Relaxed structures: BeRu on amorphous ZrO2

The learned potential PET-MAD made the oxide and the electrode by melting and quenching. DFT then relaxed the atoms toward forces of 0.1 eV/Å.

A periodic stack of oxide and electrode (Be56O84Ru56Zr42), relaxed in r2SCAN:
238
Lattice="10.5 0 0 0 10.5 0 0 0 26.1637" pbc="T T T"
O 0.2 8.482 0.053
Zr 4.834 0.851 0.188
Zr 9.608 10.31 0.167
Zr 1.87 2.424 0.547
Zr 7.598 3.223 0.537
Zr 9.666 6.598 0.542
O 3.199 4.015 0.807
O 8.486 5.015 1.053
O 0.716 0.751 1.175
O 1.063 6.337 1.239
O 3.616 6.539 1.209
O 2.921 9.047 1.343
O 5.622 9.674 1.281
O 6.164 7.213 1.414
O 3.295 1.322 1.665
O 6.275 1.613 1.759
O 6.135 4.24 1.775
O 0.894 3.543 1.922
O 8.672 9.85 1.951
Zr 2.336 5.143 2.299
O 8.888 7.137 2.383
O 8.622 2.814 2.463
Zr 4.513 8.081 2.477
Zr 1.963 0.001 2.603
Zr 7.169 5.856 2.649
Zr 7.019 10.467 2.857
Zr 5.845 2.886 3.366
Zr 10.161 3.014 3.614
O 4.042 4.195 3.607
O 3.003 6.805 3.611
O 0.728 9.087 3.602
O 5.573 6.742 3.757
O 5.694 9.292 3.846
O 3.239 9.509 3.879
O 1.484 1.518 4.006
Zr 9.421 8.182 4.002
O 1.524 4.467 4.145
O 6.778 4.429 4.236
O 7.035 1.392 4.292
O 4.445 1.572 4.284
O 8.041 9.491 4.69
Zr 2.923 2.877 4.835
O 7.984 6.812 4.756
O 9.491 4.466 4.966
Zr 2.062 8.038 4.954
O 9.685 1.666 5.127
Zr 4.332 5.78 5.128
O 0.242 7.079 5.146
Zr 6.422 8.074 5.479
Zr 4.195 10.353 5.536
O 4.318 8.058 5.699
Zr 7.747 4.857 6.037
Zr 0.628 5.17 6.021
Zr 8.067 0.811 6.061
O 2.534 6.222 6.148
O 1.282 3.157 6.177
O 4.103 3.981 6.185
O 6.018 6.103 6.243
Zr 0.832 1.013 6.343
O 3.013 1.346 6.342
O 2.147 9.55 6.336
O 7.394 2.847 6.487
O 6.015 10.052 6.48
O 9.846 10.092 6.512
Be 3.937 3.886 7.715
Be 2.774 6.011 7.692
Be 2.296 9.312 7.847
Be 7.92 2.812 7.963
Be 9.725 9.627 7.961
Ru 6.816 6.464 8.139
Be 5.552 10.234 8.092
Ru 1.499 3.613 8.181
Ru 3.486 1.464 8.422
Be 9.226 7.173 8.444
Be 5.83 1.908 8.459
Be 6.137 4.234 8.568
Ru 7.478 8.783 8.601
Ru 10.109 2.306 8.66
Ru 0.793 6.117 8.762
Ru 8.733 4.776 8.884
Ru 7.767 0.675 9.091
Be 1.682 0.4 9.243
Ru 4.482 5.786 9.234
Be 5.294 8.067 9.184
Be 2.757 7.416 9.426
Ru 0.737 8.698 9.498
Ru 3.64 9.501 9.684
Be 10.016 0.304 9.894
Ru 4.426 3.248 9.949
Be 2.504 4.705 9.872
Be 1.762 2.46 10.138
Be 6.807 5.323 10.104
Be 5.273 0.802 10.163
Ru 6.819 2.928 10.302
Be 9.989 6.463 10.492
Ru 0.301 4.288 10.563
Ru 7.911 7.185 10.564
Be 8.553 9.453 10.629
Ru 9.216 2.296 10.85
Ru 6.245 9.352 11.008
Be 1.167 10.436 11.249
Ru 3.137 1.12 11.323
Be 8.485 4.544 11.341
Ru 1.82 6.363 11.319
Be 7.479 0.761 11.448
Ru 4.511 7.425 11.42
Be 4.135 5.127 11.46
Be 2.329 8.603 11.459
Ru 10.428 8.486 11.874
Be 4.093 9.624 12.011
Ru 2.505 3.664 12.073
Ru 6.36 5.102 12.206
Be 4.828 3.171 12.393
Be 6.647 7.303 12.365
Be 1.286 1.706 12.54
Ru 9.602 0.478 12.58
Ru 5.467 0.88 12.628
Ru 9.561 6.197 12.696
Be 8.072 8.845 12.656
Ru 7.405 2.727 12.855
Ru 10.164 3.356 12.948
Be 1.047 5.144 13.069
Be 3.132 5.989 13.164
Be 3.405 8.139 13.336
Ru 1.663 9.967 13.428
Be 7.456 0.331 13.732
Ru 5.712 8.869 13.684
Be 5.328 6.448 13.779
Ru 1.268 7.288 13.868
Ru 3.382 1.819 13.953
Be 1.641 3.326 14.154
Be 8.553 4.436 14.172
Be 3.946 10.201 14.214
Be 8.946 2.04 14.264
Be 6.437 4.508 14.311
Ru 9.74 8.832 14.284
Be 5.561 2.547 14.351
Ru 4.114 4.356 14.374
Ru 7.765 6.714 14.411
Be 0.45 1.138 14.559
Be 10.189 5.91 14.905
Be 7.561 9.05 14.98
Be 1.952 5.354 15.162
Be 2.555 8.862 15.164
Ru 3.779 6.941 15.318
Ru 5.848 0.578 15.471
Ru 10.272 3.326 15.64
Be 6.1 7.556 15.709
Ru 8.671 0.49 15.817
Ru 7.403 2.868 15.755
Be 4.702 9.109 16.029
Ru 0.602 9.649 16.149
Ru 2.331 2.958 16.206
Ru 6.009 5.337 16.333
Ru 3.19 0.49 16.461
Ru 8.807 5.163 16.588
Ru 1.014 7.013 16.591
Ru 8.986 7.843 16.562
Ru 5.057 2.947 16.716
Ru 3.399 5.022 16.942
Be 0.833 4.801 17.038
Ru 0.613 1.409 17.077
Ru 6.944 9.279 17.209
Ru 2.752 8.552 17.344
Be 8.982 2.362 17.409
Ru 4.864 7.4 17.647
Ru 6.91 1.29 17.738
Be 9.287 10.037 17.663
Ru 7.257 6.686 18.029
Be 4.607 9.898 18.129
Ru 7.204 3.889 18.196
Be 4.015 1.859 18.325
Be 9.886 6.353 18.251
Be 1.657 10.231 18.324
Be 2.459 6.461 18.4
Be 4.976 4.712 18.683
Zr 1.458 2.019 19.595
O 4.684 9.771 19.745
O 1.74 0.017 19.82
O 3.672 1.915 19.83
O 9.925 6.321 19.768
O 2.256 6.829 19.848
Zr 6.739 9.094 19.804
O 6.756 0.77 19.926
O 1.591 4.111 20.115
O 8.258 4.061 20.141
O 6.696 7.081 20.068
O 4.726 4.918 20.24
Zr 2.836 8.791 20.33
O 10.134 2.36 20.407
Zr 8.114 2.039 20.697
Zr 10.251 4.514 20.836
Zr 6.74 5.255 20.858
O 8.441 9.071 20.994
Zr 4.97 0.958 21.147
Zr 3.009 5.508 21.14
Zr 9.85 7.621 21.383
O 1.067 8.704 21.443
O 6.491 2.764 21.65
O 3.801 7.318 21.887
O 0.792 6.045 22.047
O 8.531 6.083 22.092
O 6.041 9.848 22.084
O 3.416 9.991 22.066
O 8.529 1.118 22.623
O 1.427 1.302 22.59
O 2.511 4.219 22.63
O 10.161 3.752 22.721
O 6.198 5.165 22.807
O 4.582 1.839 22.917
Zr 7.922 9.611 23.124
Zr 1.185 9.845 23.136
O 9.728 8.657 23.209
Zr 4.533 8.675 23.302
Zr 2.786 2.418 23.556
O 6.684 7.937 23.643
Zr 5.989 3.299 23.717
Zr 0.984 5.094 23.837
Zr 9.673 2.227 24.012
Zr 7.788 5.918 24.069
O 8.046 3.579 24.318
O 2.454 8.829 24.308
O 4.177 3.887 24.441
O -0.001 0.349 24.518
O 1.086 3.153 24.848
O 9.831 5.722 24.792
O 5.132 9.945 24.887
O 2.381 6.008 24.975
O 4.641 7.392 25.127
O 7.879 9.87 25.191
O 3.111 1.423 25.297
O 6.354 4.997 25.348
O 6.076 2.199 25.497
O 8.03 7.249 25.652
Zr 4.398 5.358 25.788
Zr 6.372 8.415 25.837
O 9.036 1.863 25.992
Zr 2.203 7.757 26.114

A periodic stack of oxide and electrode (Be56O84Ru56Zr42), relaxed in r2SCAN:
238
Lattice="10.5 0 0 0 10.5 0 0 0 26.7197" pbc="T T T"
Zr 6.512 8.471 0.027
O 10.074 8.521 0.078
Zr 3.86 0.004 0.434
Zr 7.81 1.812 0.387
Zr 3.464 3.457 0.542
O 10.431 5.337 0.472
O 5.716 6.578 0.841
O 7.199 10.387 0.755
O 6.909 3.622 1.143
Zr 9.518 6.904 1.194
O 1.629 2.757 1.273
O 4.858 8.932 1.305
O 9.51 2.74 1.377
O 1.986 10.405 1.503
O 10.053 0.182 1.839
O 4.474 1.566 1.774
O 2.325 7.496 1.772
O 7.811 8.154 1.811
O 3.869 4.869 1.966
Zr 4.212 7.185 2.226
O 8.474 5.576 2.463
O 7.575 1.571 2.57
Zr 8.222 9.939 2.586
Zr 0.707 1.789 2.777
Zr 8.04 3.596 2.992
O 10.197 7.652 3.048
Zr 1.491 8.884 2.984
Zr 5.62 1.357 3.451
O 3.502 8.78 3.611
O 6.508 10.012 3.759
O 9.89 2.913 3.895
O 5.937 3.361 3.869
O 2.366 2.961 3.975
Zr 3.867 4.496 3.981
O 1.309 0.287 4.054
O 5.075 6.352 4.053
Zr 8.833 6.528 4.288
O 2.474 5.818 4.455
O 9.147 10.027 4.515
O 4.148 0.974 4.838
O 8.252 4.593 4.779
O 7.535 7.724 5.236
O 1.332 8.513 5.192
O 6.981 1.489 5.425
Zr 3.64 9.564 5.418
O 10.235 5.938 5.577
Zr 7.43 10.056 5.742
O 4.209 3.659 5.84
Zr 9.963 3.697 5.823
Zr 2.619 2.271 5.856
Zr 5.711 7.031 5.889
Zr 0.262 10.278 5.946
Zr 1.633 6.565 6.043
O 0.464 1.853 6.084
O 3.63 7.516 6.188
O 5.555 9.21 6.229
Zr 6.286 3.158 6.364
O 1.423 4.22 6.524
O 6.379 5.256 6.537
O 2.395 0.231 6.56
O 8.493 3.349 7.137
O 9.017 10.071 7.053
Be 3.657 7.268 7.688
Be 3.157 0.364 7.908
Be 1.793 4.344 8.004
Be 6.341 5.421 8.072
Ru 5.595 10.079 8.301
Ru 4.994 2.071 8.417
Ru 4.088 4.555 8.54
Ru 0.947 8.738 8.646
Ru 9.141 8.695 8.644
Be 8.5 3.72 8.655
Be 7.304 1.522 8.98
Be 2.806 2.399 9.001
Ru 8.265 6.312 9.082
Ru 5.193 7.053 9.198
Ru 2.199 6.595 9.251
Be 3.438 8.943 9.278
Be 9.742 0.859 9.473
Be 0.193 4.96 9.49
Ru 1.682 0.323 9.713
Be 7.068 8.163 9.727
Be 3.993 0.498 9.763
Ru 6.467 3.915 9.87
Be -0.001 7.038 9.931
Be 2.415 4.34 9.99
Ru 0.774 2.709 10.095
Be 5.388 9.32 10.35
Ru 8 10.19 10.498
Be 4.407 3.15 10.578
Ru 5.925 1.19 10.742
Ru 8.522 2.454 10.7
Be 10.274 9.421 10.656
Be 6.85 5.999 10.828
Ru 4.241 5.523 10.942
Be 3.689 7.696 10.959
Ru 9.051 4.888 11.175
Be 2.75 1.56 11.332
Ru 8.791 7.702 11.272
Ru 1.162 5.506 11.585
Ru 1.467 8.137 11.584
Be 9.753 0.905 11.695
Ru 3.579 9.965 11.712
Be 1.299 0.066 11.943
Ru 5.894 7.722 11.868
Be 6.747 2.831 12.079
Ru 2.74 3.52 12.168
Ru 0.168 3.003 12.449
Be 5.75 10.029 12.5
Be 7.735 9.123 12.635
Ru 5.574 4.474 12.72
Ru 4.674 1.718 12.878
Be 10.108 7.131 12.924
Ru 7.58 0.911 13.024
Ru 7.733 6.099 13.126
Ru 10.013 9.635 13.07
Be 3.453 5.509 13.192
Be 10.131 5.008 13.319
Ru 3.75 7.836 13.281
Ru 8.284 3.655 13.639
Be 1.87 9.374 13.729
Ru 2.098 1.376 13.79
Be 9.709 1.478 13.899
Ru 1.562 6.839 13.948
Be 1.69 4.518 14.015
Be 5.512 6.525 13.982
Be 4.136 10.065 14.115
Be 8.621 7.986 14.214
Be 6.156 2.656 14.322
Ru 6.358 8.668 14.413
Ru 3.831 3.549 14.491
Be 6.112 0.463 14.848
Ru 0.203 3.268 15.09
Ru 8.446 10.179 15.147
Ru 9.617 6.038 15.179
Be 4.174 1.442 15.302
Ru 6.175 4.764 15.34
Be 7.394 6.72 15.334
Be 3.388 8.314 15.417
Ru 0.074 8.576 15.408
Ru 3.613 5.916 15.517
Be 2.631 0.066 15.651
Ru 7.874 2.006 15.731
Ru 0.276 0.553 15.785
Be 8.542 4.19 16.042
Be 2.131 2.188 16.07
Be 5.45 7.297 16.058
Be 2.002 4.358 16.264
Ru 1.436 6.739 16.413
Ru 4.848 9.735 16.523
Ru 7.612 8.554 16.846
Be 5.902 1.57 16.868
Ru 4.159 3.517 16.956
Be 9.575 7.149 17.209
Ru 2.1 9.093 17.164
Be 8.522 0.376 17.329
Be 6.537 3.711 17.333
Ru 7.596 5.925 17.439
Ru 9.952 2.437 17.514
Ru 10.45 4.925 17.462
Be 5.147 5.613 17.46
Be 3.812 7.488 17.46
Ru 3.631 1.132 17.609
Ru 10.092 9.246 17.932
Ru 1.266 0.966 18.041
Ru 2.822 5.431 18.163
Be 8.484 4.05 18.339
Ru 6.023 7.67 18.368
Ru 7.502 2.018 18.542
Be 2.19 3.098 18.491
Be 1.035 7.502 18.634
Be 5.131 2.54 18.958
Be 8.888 7.574 19.293
Be 1.719 9.693 19.337
O 2.338 4.016 19.759
O 1.746 6.753 19.788
Zr 9.773 1.721 20.085
Zr 0.405 4.997 20.087
O 7.595 8.12 20.11
O 4.887 2.924 20.43
O 9.563 6.586 20.381
Zr 7.109 10.113 20.466
O 7.675 1.615 20.601
O 5.172 10.123 20.625
O 9.597 10.21 20.605
O 2.08 9.385 20.78
O 10.095 3.441 21.068
Zr 6.706 3.247 21.363
Zr 2.755 7.17 21.488
Zr 3.36 3.821 21.617
O 4.289 5.831 21.6
Zr 3.527 0.175 21.685
O 2.45 1.907 21.656
Zr 8.202 6.936 21.834
O 7.535 4.976 21.869
O 1.761 5.262 22.029
Zr 0.238 9.626 22.196
O 6.374 7.499 22.586
O 1.237 7.845 22.607
O 7.124 10.285 22.571
O 5.199 3.733 22.85
O 9.128 8.528 22.755
O 3.855 8.711 22.795
O 10.045 1.042 22.944
O 7.738 2.553 23.065
O 1.998 10.439 23.229
O 4.714 0.791 23.276
Zr 5.309 6.032 23.492
O 9.229 6.153 23.543
Zr 1.347 1.902 23.647
O 2.815 3.414 23.658
Zr 5.719 9.231 23.767
Zr 8.603 4.235 23.857
Zr 8.275 0.7 24.045
O 3.274 6.49 23.974
O 0.149 3.738 24.232
Zr 1.677 5.243 24.228
Zr 2.226 8.448 24.356
Zr 5.02 2.41 24.518
O 6.835 5.076 24.477
O 0.191 9.436 24.534
Zr 9.414 7.842 24.797
O 7.681 9.223 24.913
O 0.902 6.948 25.013
O 5.567 7.455 24.978
O 6.746 1.66 25.264
O 1.122 1.597 25.571
O 5.158 9.84 25.637
O 8.566 3.73 25.823
O 9.219 0.932 25.873
O 4.951 4.114 25.905
O 3.798 1.772 25.98
O 2.122 4.363 26.034
O 2.4 9.567 25.968
O 8.113 6.808 26.263
Zr 6.695 5.122 26.545
Zr 0.156 3.512 26.558
Zr 0.492 10.338 26.585

A periodic stack of oxide and electrode (Be56O84Ru56Zr42), relaxed in r2SCAN:
238
Lattice="10.5 0 0 0 10.5 0 0 0 26.4566" pbc="T T T"
Zr 2.421 5.331 0.03
Zr 6.456 6.229 0.034
Zr 7.928 2.28 0.079
O 0.609 0.725 0.404
O 5.99 1.565 0.632
O 4.438 6.389 0.619
Zr 2.142 2.126 0.663
O 8.364 0.5 0.946
O 6.675 4.241 0.974
O 8.176 6.53 1.24
O 2.148 7.142 1.204
O 6.657 8.799 1.173
O 3.463 0.954 1.695
Zr 5.007 3.334 1.691
O 2.69 4.019 1.737
O 9.406 8.889 1.735
Zr 5.43 10.444 1.924
Zr 8.854 4.741 1.959
O 4.039 8.818 2.022
Zr 9.911 0.546 2.248
O 8.868 2.609 2.291
O 1.055 1.9 2.545
O 0.237 5.218 2.506
Zr 0.549 7.676 2.634
Zr 3.966 7.002 2.764
O 6.069 6.794 2.895
Zr 7.699 8.037 2.881
O 0.977 9.711 2.892
O 5.535 1.898 2.975
O 6.891 9.947 3.34
O 4.96 4.445 3.416
Zr 2.437 0.52 3.505
Zr 1.459 3.797 3.653
O 7.827 4.541 3.753
O 2.117 7.356 3.881
O 9.524 7.355 3.857
O 3.006 2.425 4.051
O 9.169 0.695 4.231
O 4.182 10.325 4.298
Zr 8.521 2.726 4.482
Zr 4.915 2.694 4.791
O 10.498 3.033 4.801
Zr 6.181 5.746 4.813
O 4.4 6.819 4.811
O 2.415 4.789 5.038
O 7.389 8.082 4.981
O 6.814 1.707 5.16
Zr 7.367 10.207 5.273
O 1.799 0.306 5.504
Zr 2.556 6.576 5.798
O 5.51 4.234 5.938
O 7.838 5.748 6.094
Zr 9.044 7.355 6.221
Zr 3.769 10.209 6.231
O 0.478 6.539 6.256
O 9.241 9.63 6.321
Zr 0.024 0.843 6.383
O 4.084 1.709 6.435
O 5.776 9.803 6.529
O 8.88 2.299 6.649
O 2.933 8.454 6.797
Be 0.394 5.663 7.542
Be 7.359 5.734 7.585
Be 4.189 2.452 7.717
Be 9.579 3.191 7.805
Be 6.382 9.321 7.858
Be 8.94 9.559 7.913
Be 8.134 1.653 7.953
Ru 5.29 4.512 8.128
Be 3.296 8.023 8.213
Be 1.837 2.296 8.386
Be 2.915 4.429 8.444
Be 7.332 3.736 8.628
Ru 5.314 7.009 8.616
Ru 0.018 0.984 8.919
Ru 7.811 7.739 8.9
Ru 6.027 1.894 9.084
Ru 0.713 4.084 9.108
Ru 8.966 5.19 9.181
Ru 0.046 7.378 9.17
Be 2.186 6.266 9.348
Ru 7.607 0.054 9.542
Be 2.296 0.765 9.824
Ru 3.562 2.714 9.779
Be 6.788 5.62 9.794
Ru 1.661 9.086 9.789
Be 5.914 8.973 9.909
Be 9.722 9.478 9.935
Ru 8.78 2.619 10.069
Ru 4.324 5.461 10.348
Ru 4.554 0.34 10.524
Be 1.043 2.438 10.54
Ru 3.794 8.042 10.481
Ru 6.084 3.627 10.652
Be 0.359 5.804 10.738
Be 7.935 8.809 10.977
Ru 8.863 6.853 11.107
Be 0.649 0.252 11.183
Ru 2.212 4.568 11.224
Be 1.93 7.047 11.324
Be 6.93 1.506 11.359
Ru 6.136 7.24 11.372
Be 10.255 3.884 11.587
Be 2.641 9.845 11.668
Ru 8.117 4.653 11.836
Ru 8.927 0.214 11.908
Ru 0.057 8.442 11.896
Be 6.488 9.956 11.869
Be 4.178 3.679 12.135
Ru 2.455 1.756 12.161
Be 5.946 5.269 12.408
Be 8.422 2.357 12.645
Be 0.044 1.866 12.665
Ru 4.82 1.196 12.799
Ru 3.807 6.291 12.781
Ru 6.252 3.14 13.145
Be 1.384 3.575 13.09
Ru 0.934 5.847 13.123
Ru 4.852 8.907 13.082
Ru 7.852 8.302 13.218
Ru 2.274 8.172 13.324
Be 9.211 6.362 13.398
Ru 0.915 10.361 13.495
Be 3.159 10.387 13.56
Be 6.013 6.961 13.772
Ru 7.003 0.554 13.905
Ru 9.708 3.827 13.901
Be 9.232 9.827 13.97
Be 3.309 3.073 14.15
Ru 7.543 5.203 14.443
Ru 4.827 4.913 14.453
Ru 10.462 8.015 14.51
Ru 9.257 1.374 14.855
Ru 1.183 2.132 14.902
Be 7.514 2.829 14.908
Be 4.212 7.607 14.893
Be 4.994 10.484 14.925
Be 1.52 4.429 15.048
Be 6.289 8.726 15.024
Be 2.11 6.684 15.097
Be 3.254 1.241 15.152
Be 8.206 7.339 15.29
Ru 5.203 2.371 15.447
Ru 10.187 5.759 15.552
Ru 2.916 9.542 15.575
Ru 8.107 9.713 16.024
Ru 0.314 10.085 15.982
Ru 6.012 6.58 16.126
Be 6.553 4.203 16.449
Ru 8.919 3.633 16.452
Ru 2.884 3.11 16.624
Ru 7.242 1.441 16.775
Be 1.422 8.063 16.811
Be 4.291 0.557 16.907
Be 8.1 5.825 16.864
Ru 3.576 7.264 17.022
Ru 1.681 5.504 17.138
Ru 4.338 4.87 17.205
Ru 9.679 7.824 17.175
Ru 2.02 0.98 17.272
Be 0.589 3.346 17.271
Ru 9.841 1.348 17.368
Be 7.425 7.896 17.387
Ru 5.385 9.028 17.408
Be 9.985 5.369 17.811
Be 2.963 9.428 17.895
Ru 5.214 2.308 18.022
Be 7.728 3.324 18.239
Be 5.561 6.757 18.326
Be 8.365 9.934 18.337
Ru 0.425 9.637 18.479
Be 0.77 7.152 18.784
Be 4.635 0.081 18.991
O 7.62 3.385 19.729
O 7.647 10.064 19.726
O 5.713 6.463 19.821
Zr 4.661 4.655 19.905
Zr 6.866 1.448 20.075
O 4.976 2.604 20.236
O 1.198 7.257 20.235
Zr 6.037 8.452 20.347
O 2.845 5.066 20.415
O 5.163 0.024 20.482
Zr 2.347 8.948 20.543
O 0.518 10.092 20.551
O 7.978 7.855 20.706
O 0.395 3.323 20.904
O 9.602 5.562 21.135
O 8.934 1.438 21.234
Zr 8.904 3.642 21.239
Zr 9.152 9.551 21.234
Zr 1.154 5.427 21.309
O 4.064 8.085 21.308
O 2.619 0.131 21.747
Zr 0.905 1.466 21.673
Zr 4.302 1.371 21.93
O 7.277 4.886 21.914
O 2.687 2.607 21.987
O 6.589 2.042 22.155
O 4.714 4.958 22.318
Zr 8.195 6.644 22.301
O 9.809 8.031 22.5
O 7.462 9.885 22.498
O 6.196 7.478 22.597
O 1.971 7.033 22.77
Zr 4.028 6.706 22.939
O 10.089 0.148 22.984
O 1.075 4.607 23.214
O 8.761 3.33 23.299
Zr 6.236 3.913 23.346
Zr 8.181 1.184 23.425
O 4.893 0.138 23.558
O 0.879 2.078 23.641
O 4.514 2.678 23.67
Zr 6.134 9.043 23.942
Zr 2.571 3.329 23.952
O 9.31 6.051 24.01
Zr 0.432 7.514 24.175
O 4.461 7.831 24.615
Zr 10.092 4.296 24.654
O 3.253 5.258 24.671
O 6.78 2.401 24.8
O 6.393 5.239 24.812
Zr 0.656 0.35 24.871
O 7.268 10.406 25.011
O 1.914 8.948 25.114
O 2.649 1.266 25.215
O 9.32 1.57 25.164
O 9.921 9.042 25.176
Zr 4.89 1.358 25.304
O 7.198 7.782 25.276
O 0.735 6.09 25.619
O 1.351 3.606 25.792
O 4.692 9.997 26.248
O 3.995 3.053 26.303
Zr 3.457 8.455 26.286
O 9.092 4.028 26.443
Zr 8.283 9.179 26.358

A periodic stack of oxide and electrode (Be56O84Ru56Zr42), relaxed in r2SCAN:
238
Lattice="10.5 0 0 0 10.5 0 0 0 26.4634" pbc="T T T"
O 4.431 2.518 0.03
Zr 6.81 5.748 0.175
Zr 3.649 7.457 0.199
Zr 8.581 9.208 0.336
O 2.458 0.6 0.369
O 4.753 9.238 0.544
O 0.98 2.864 0.649
Zr 9.74 4.121 0.567
O 8.339 2.517 0.715
O 1.891 8.398 0.875
O 10.38 0.073 1.13
O 7.196 7.943 1.21
Zr 6.296 2.277 1.273
O 5.953 4.242 1.299
O 5.142 6.574 1.327
O 9.685 7.933 1.473
O 0.622 5.164 1.582
O 3.1 4.04 1.787
O 7.692 10.4 1.76
O 8.213 5.353 1.925
Zr 1.892 10.05 2.065
O 5.063 0.945 2.188
Zr 0.893 7.029 2.215
Zr 5.866 9.375 2.319
Zr 9.261 1.273 2.485
Zr 4.48 5.234 2.633
O 2.942 6.788 2.582
O 9.779 3.251 2.753
Zr 1.509 3.358 2.907
Zr 8.24 7.213 2.984
O 1.126 1.23 3.189
O 7.388 2.121 3.201
O 3.798 9.526 3.235
O 6.245 7.855 3.611
O 1.336 8.784 3.557
Zr 7.91 4.13 3.664
O 5.849 4.195 3.834
O 10.166 6.709 3.768
O 3.431 2.706 4.088
Zr 4.321 0.888 4.308
O 9.263 0.751 4.403
O 1.33 4.537 4.402
O 6.228 10.354 4.358
Zr 3.18 7.724 4.514
O 8.526 8.514 4.53
O 4.058 5.828 4.585
O 7.893 5.853 4.643
Zr 0.7 0.562 5.306
Zr 7.489 1.352 5.392
O 2.755 0.313 5.514
Zr 4.536 3.958 5.479
O 5.502 1.988 5.643
O 8.194 3.326 5.575
Zr 9.979 7.536 5.647
Zr 6.69 8.617 5.582
O 1.666 7.209 5.817
O 4.667 8.323 5.774
O 0.558 2.444 5.966
O 0.052 9.385 6.187
Zr 1.08 4.349 6.419
O 9.984 5.649 6.546
O 7.748 10.17 6.529
O 3.082 4.627 6.74
O 5.971 4.625 6.743
Zr 7.957 5.064 6.866
O 7.863 7.303 6.862
Be 2.906 0.712 7.112
Be 2.126 7.472 7.269
Ru 3.867 9.163 7.537
Ru 5.115 1.308 7.768
Ru 9.694 10.167 7.848
Ru 0.953 1.826 7.955
Be 5.709 3.878 8.078
Ru 3.131 3.092 8.163
Be 8.295 7.693 8.314
Ru 3.153 5.818 8.536
Ru 7.299 10.435 8.536
Be 1.824 9.588 8.56
Ru 10.241 6.08 8.706
Be 9.114 1.854 9.018
Be 10.44 3.715 9.021
Be 5.129 7.192 9.311
Be 5.107 9.767 9.261
Ru 6.906 2.222 9.39
Ru 8.212 4.286 9.426
Be 1.571 7.25 9.453
Be 3.359 8.379 9.515
Be 10.1 8.566 9.515
Ru 3.234 0.573 9.793
Be 4.655 2.475 9.761
Be 1.473 5.069 9.84
Ru 0.345 0.395 9.865
Ru 5.536 4.707 10.135
Be 3.393 4.221 10.155
Ru 7.003 8.654 10.184
Ru 1.6 2.689 10.393
Ru 8.296 6.623 10.527
Be 0.074 7.017 10.917
Ru 8.366 0.471 11.013
Ru 3.433 6.488 11.015
Ru 1.657 8.964 10.975
Ru 5.673 0.759 11.153
Be 8.364 2.899 11.191
Ru 10.232 4.488 11.238
Be 5.801 6.572 11.284
Ru 4.719 8.74 11.431
Be 10.179 1.954 11.568
Be 6.161 2.983 11.614
Be 1.625 0.732 11.851
Ru 3.783 2.711 11.874
Be 2.095 4.429 11.941
Be 10.206 10.043 11.853
Be 8.757 8.522 11.963
Ru 7.43 4.816 12.274
Be 6.705 9.626 12.262
Be 4.94 4.77 12.404
Ru 1.608 6.621 12.621
Ru 3.66 0.282 12.71
Be 2.899 8.472 12.825
Ru 9.505 6.507 12.884
Ru 6.873 7.47 12.915
Ru 1.213 2.602 13.108
Ru 7.793 1.908 13.164
Be 9.384 3.644 13.203
Be 4.421 6.793 13.199
Be 10.152 0.918 13.503
Ru 0.444 8.921 13.585
Be 6.031 0.545 13.724
Be 0.712 4.756 13.672
Ru 5.519 2.946 13.92
Ru 8.211 9.846 13.857
Ru 3.105 4.698 14.013
Be 3.219 2.314 14.144
Ru 4.911 8.898 14.192
Be 7.782 6.029 14.328
Be 7.614 3.86 14.528
Be 2.591 9.713 14.451
Ru 5.69 5.462 14.701
Be 0.492 6.91 14.71
Be 9.072 7.734 14.836
Ru 2.705 7.402 14.935
Be 6.862 7.981 15.105
Ru 9.792 2.506 15.213
Ru 9.604 5.129 15.245
Be 9.896 10.43 15.282
Ru 1.546 0.921 15.388
Ru 4.505 0.875 15.396
Be 1.551 3.363 15.351
Ru 7.671 1.152 15.825
Be 4.258 3.401 15.793
Be 1.532 5.464 15.832
Be 6.185 9.81 15.887
Be 3.737 5.589 16.116
Ru 0.738 8.839 16.235
Ru 8.439 9.109 16.549
Ru 7.62 6.458 16.555
Ru 4.986 7.383 16.581
Ru 3.19 9.384 16.57
Ru 7.974 3.521 16.822
Be 10.083 6.89 16.849
Ru 9.785 0.865 17.345
Ru 5.827 2.126 17.297
Be 1.08 2.261 17.332
Ru 0.142 4.317 17.322
Ru 5.74 4.662 17.262
Ru 2.74 4.001 17.379
Ru 2.274 6.955 17.438
Ru 3.318 1.513 17.474
Be 1.488 0.092 17.701
Be 6.588 8.432 17.734
Be 5.07 10.389 17.677
Be 8.607 5.296 18.172
Be 10.175 9.101 18.247
Ru 7.289 0.013 18.319
Be 4.043 5.74 18.357
Be 4.026 8.447 18.409
Be 8.168 2.248 18.638
Be 4.244 3.126 18.873
O 0.384 4.343 19.528
O 8.276 5.42 19.653
O 10.295 8.964 19.73
Zr 6.263 5.383 19.828
O 4.138 9.01 19.857
O 4.134 5.611 19.999
Zr 3.573 0.799 20.127
Zr 2.284 4.565 20.068
O 8.419 2.502 20.178
O 1.875 6.808 20.188
O 3.601 2.848 20.314
O 7.809 0.099 20.39
Zr 9.844 0.621 20.376
O 6.016 7.244 20.593
Zr 6.229 9.276 20.695
Zr 9.439 4.239 20.821
Zr 3.756 7.346 21.067
O 5.359 0.691 21.159
Zr 0.361 7.828 21.321
O 6.371 4.01 21.389
O 0.206 2.305 21.5
O 2.408 10.478 21.516
Zr 6.875 1.924 21.572
O 9.851 6.163 21.63
O 10.184 9.842 21.953
O 2.002 4.532 22.194
O 4.712 8.742 22.391
O 2.151 7.693 22.492
O 7.34 8.926 22.458
O 4.524 6.189 22.753
O 9.24 4.052 22.887
O 8.217 1.115 22.993
Zr 0.717 3.304 23.238
O 7.223 6.083 23.311
Zr 2.686 9.614 23.336
O 6.229 2.508 23.426
Zr 5.749 4.493 23.526
O 9.992 7.839 23.503
Zr 8.943 9.64 23.534
Zr 6.069 7.737 23.633
Zr 9.311 5.977 23.786
Zr 2.693 5.998 23.923
O 4.103 0.168 24.22
O 0.74 5.227 24.277
O 3.879 4.307 24.361
O 1.086 10.292 24.367
O 1.892 2.447 24.684
O 3.245 7.931 24.724
Zr 7.809 2.123 24.825
O 7.711 8.537 25.002
O 9.836 2.767 25.071
O 6.865 4.072 25.248
O 9.091 0.252 25.344
O 5.55 6.653 25.326
Zr 0.584 1.109 25.78
O 8.868 5.62 25.848
O 6.457 1.086 26.002
Zr 4.38 0.531 26.06
O 2.739 5.725 26.053
Zr 2.849 3.634 26.154
